Relaxed structures from a DFT study of N on Ge's site at the extrinsic stacking fault on (111) in Ge (Fd-3m)

They can include metastable forms, forms that only their symmetry keeps from distorting, and reference structures, such as a clean host or a free molecule. Many lattices were held, and may come from another functional. Learned potentials proposed many of the starting structures, and made any amorphous part.

A periodic cell with the fault and a point defect at one site (167 Ge and 1 N atoms), relaxed in r2SCAN:
168
Lattice="12.0491 -6.9566 0 0 13.9131 0 0 0 22.9983" pbc="T T T"
Ge 0 0 2.114
Ge 6.03 -3.481 2.437
Ge 10.045 -3.474 2.434
Ge 4.018 -0.005 2.435
Ge 8.032 0 2.434
Ge 2.005 3.483 2.434
Ge 6.02 3.476 2.437
Ge 10.036 3.479 2.434
Ge 0 6.962 2.437
Ge 4.017 6.957 2.433
Ge 8.031 6.952 2.434
Ge 2.014 10.436 2.435
Ge 1.971 -1.138 3.168
Ge 0 2.277 3.168
Ge 10.078 5.819 3.168
Ge 8.038 -4.641 3.251
Ge 6.028 -1.162 3.253
Ge 10.041 -1.156 3.253
Ge 4.011 2.316 3.251
Ge 8.03 2.317 3.253
Ge 2.008 5.801 3.252
Ge 6.022 5.795 3.253
Ge 0 9.282 3.252
Ge 4.02 9.274 3.253
Ge 8.033 -4.638 5.709
Ge 6.024 -1.158 5.71
Ge 10.04 -1.161 5.709
Ge 1.978 -1.142 5.655
Ge 0 2.284 5.655
Ge 4.015 2.318 5.709
Ge 8.035 2.319 5.71
Ge 2.009 5.795 5.709
Ge 6.026 5.799 5.709
Ge 10.071 5.815 5.655
Ge 0.001 9.277 5.71
Ge 4.015 9.275 5.71
Ge 10.045 -5.799 6.523
Ge 3.997 -2.308 6.5
Ge 8.031 -2.32 6.534
Ge 2.004 1.157 6.522
Ge 6.025 1.162 6.535
Ge 10.043 1.159 6.534
Ge 0 4.615 6.5
Ge 4.018 4.636 6.534
Ge 8.052 4.649 6.501
Ge 2.006 8.115 6.534
Ge 6.025 8.118 6.535
Ge 0 11.599 6.522
Ge 10.045 -5.799 9.008
Ge 4.009 -2.314 8.994
Ge 8.033 -2.318 9.016
Ge 2.006 1.157 9.008
Ge 6.026 1.16 9.016
Ge 10.042 1.158 9.016
Ge 0.001 4.627 8.994
Ge 4.018 4.637 9.016
Ge 8.042 4.643 8.994
Ge 2.009 8.114 9.016
Ge 6.024 8.116 9.016
Ge 0.001 11.598 9.008
Ge 8.035 -4.639 9.835
Ge 2.008 -1.159 9.836
Ge 6.02 -1.162 9.834
Ge 10.047 -1.163 9.834
Ge 0.001 2.317 9.836
Ge 4.015 2.317 9.835
Ge 8.034 2.325 9.834
Ge 2.004 5.793 9.834
Ge 6.03 5.794 9.834
Ge 10.043 5.798 9.836
Ge 0.001 9.278 9.835
Ge 4.017 9.281 9.834
Ge 8.037 -4.64 12.293
Ge 2.01 -1.16 12.294
Ge 6.024 -1.164 12.294
Ge 10.047 -1.159 12.294
Ge 0.001 2.319 12.294
Ge 4.014 2.316 12.293
Ge 8.031 2.322 12.294
Ge 2.004 5.797 12.294
Ge 6.027 5.792 12.294
Ge 10.041 5.797 12.294
Ge 0.001 9.279 12.292
Ge 4.02 9.279 12.294
Ge 6.032 -3.482 13.127
Ge 10.042 -3.478 13.12
Ge 0.001 0 13.114
Ge 4.018 -0.001 13.12
Ge 8.034 0 13.111
Ge 2.009 3.478 13.121
Ge 6.019 3.474 13.127
Ge 10.042 3.478 13.12
Ge 0.001 6.963 13.127
Ge 4.017 6.956 13.111
Ge 8.033 6.956 13.12
Ge 2.01 10.435 13.12
Ge 6.04 -3.487 15.617
Ge 10.044 -3.477 15.604
Ge 0.001 0 15.597
Ge 4.018 -0.003 15.604
Ge 8.034 0 15.596
Ge 2.007 3.479 15.604
Ge 6.011 3.469 15.617
Ge 10.04 3.479 15.604
Ge 0.001 6.973 15.617
Ge 4.017 6.956 15.596
Ge 8.033 6.954 15.604
Ge 2.011 10.436 15.604
Ge 2.009 -1.159 16.422
Ge 6.029 -1.163 16.426
Ge 10.044 -1.155 16.426
Ge 0.001 2.318 16.422
Ge 8.03 2.317 16.426
Ge 2.008 5.801 16.426
Ge 6.022 5.793 16.426
Ge 10.042 5.797 16.422
Ge 4.022 9.274 16.426
Ge 8.054 -4.65 16.457
Ge 3.997 2.307 16.457
Ge 0.001 9.299 16.457
Ge 8.067 -4.657 18.935
Ge 2.005 -1.157 18.88
Ge 6.027 -1.165 18.886
Ge 10.046 -1.156 18.886
Ge 0.001 2.315 18.88
Ge 3.984 2.299 18.936
Ge 8.028 2.319 18.886
Ge 2.006 5.802 18.886
Ge 6.023 5.792 18.886
Ge 10.045 5.799 18.88
Ge 0.001 9.314 18.935
Ge 4.023 9.277 18.886
Ge 4.015 -2.317 19.703
Ge 8.042 -2.323 19.707
Ge 6.018 1.154 19.707
Ge 10.042 1.168 19.707
Ge 0.001 4.635 19.702
Ge 4.009 4.633 19.707
Ge 8.036 4.638 19.702
Ge 2.009 8.125 19.707
Ge 6.033 8.111 19.707
Ge 10.098 -5.829 19.772
Ge 1.953 1.127 19.772
Ge 0.001 11.658 19.772
Ge 8.07 -2.357 22.161
Ge 4.024 -2.323 22.162
Ge 5.974 1.146 22.162
Ge 10.056 1.21 22.161
Ge 0.001 4.646 22.162
Ge 3.981 4.6 22.161
Ge 8.026 4.634 22.162
Ge 6.077 8.103 22.161
Ge 1.995 8.167 22.162
Ge 10.3 -5.947 22.266
Ge 1.751 1.011 22.266
Ge 0 11.891 22.266
Ge 6.037 -3.485 22.978
Ge 10.097 -3.549 22.983
N 0.001 -0.001 22.978
Ge 3.928 -0.013 22.983
Ge 8.033 0 22.976
Ge 1.954 3.408 22.983
Ge 6.013 3.471 22.977
Ge 10.074 3.561 22.983
Ge 8.122 6.944 22.983
Ge 0 6.971 22.977
Ge 4.017 6.956 22.975
Ge 1.975 10.517 22.983
